Relaxed crystal structures

K2AgLuCl6 (Fm-3m), relaxed in HSE06:
{"group": "Fm-3m", "cell": {"a": 10.588}, "sites": [["K", "8c", 0.25, 0.25, 0.25], ["Ag", "4a", 0, 0, 0], ["Lu", "4b", 0.5, 0.5, 0.5], ["Cl", "24e", 0.2569, 0, 0]]}

Cs2AgLuBr6 (Fm-3m), relaxed in HSE06:
{"group": "Fm-3m", "cell": {"a": 11.283}, "sites": [["Cs", "8c", 0.25, 0.25, 0.25], ["Ag", "4a", 0, 0, 0], ["Lu", "4b", 0.5, 0.5, 0.5], ["Br", "24e", 0.2565, 0, 0]]}

Cs2LuAuBr6 (Fm-3m), relaxed in HSE06:
{"group": "Fm-3m", "cell": {"a": 11.247}, "sites": [["Cs", "8c", 0.25, 0.25, 0.25], ["Au", "4a", 0, 0, 0], ["Lu", "4b", 0.5, 0.5, 0.5], ["Br", "24e", 0.2556, 0, 0]]}

Cs2LaCuBr6 (Fm-3m), relaxed in HSE06:
{"group": "Fm-3m", "cell": {"a": 11.295}, "sites": [["Cs", "8c", 0.25, 0.25, 0.25], ["Cu", "4a", 0, 0, 0], ["La", "4b", 0.5, 0.5, 0.5], ["Br", "24e", 0.2413, 0, 0]]}
